Relaxed structures from a DFT study of gaseous RuH(CO)3; name: tricarbonylhydridoruthenium

They can include metastable forms and fragments. An ion may have rearranged or come apart. Learned potentials proposed many of the starting structures.

The neutral form of RuH(CO)3 (3 C, 1 H, 3 O and 1 Ru atoms, doublet), relaxed in ωB97X-D3(BJ):
8
pbc="F F F"
Ru -0.107 0.032 -0.205
H -0.875 0.261 -1.656
C 1.15 -0.943 -1.329
O 1.841 -1.496 -2.037
C -1.612 1.08 0.451
O -2.511 1.693 0.768
C 0.795 -0.236 1.506
O 1.319 -0.391 2.503

The cation of RuH(CO)3 (3 C, 1 H, 3 O and 1 Ru atoms, charge +1, singlet), relaxed in ωB97X-D3(BJ):
8
pbc="F F F"
Ru -0.492 -0.382 -0.324
H 0.036 0.903 -0.964
C 0.978 -1.309 -1.31
O 1.838 -1.761 -1.867
C -1.866 0.782 0.541
O -2.59 1.494 1.013
C 0.685 0.006 1.045
O 1.412 0.267 1.866

The anion of RuH(CO)3 (3 C, 1 H, 3 O and 1 Ru atoms, charge -1, singlet), relaxed in ωB97X-D3(BJ):
8
pbc="F F F"
Ru -0.387 -0.413 -0.205
H -1.159 -0.342 -1.713
C 1.215 -0.631 -1.145
O 2.224 -0.537 -1.711
C -1.381 1.1 0.264
O -1.815 2.155 0.478
C 0.41 -0.601 1.493
O 0.893 -0.731 2.538
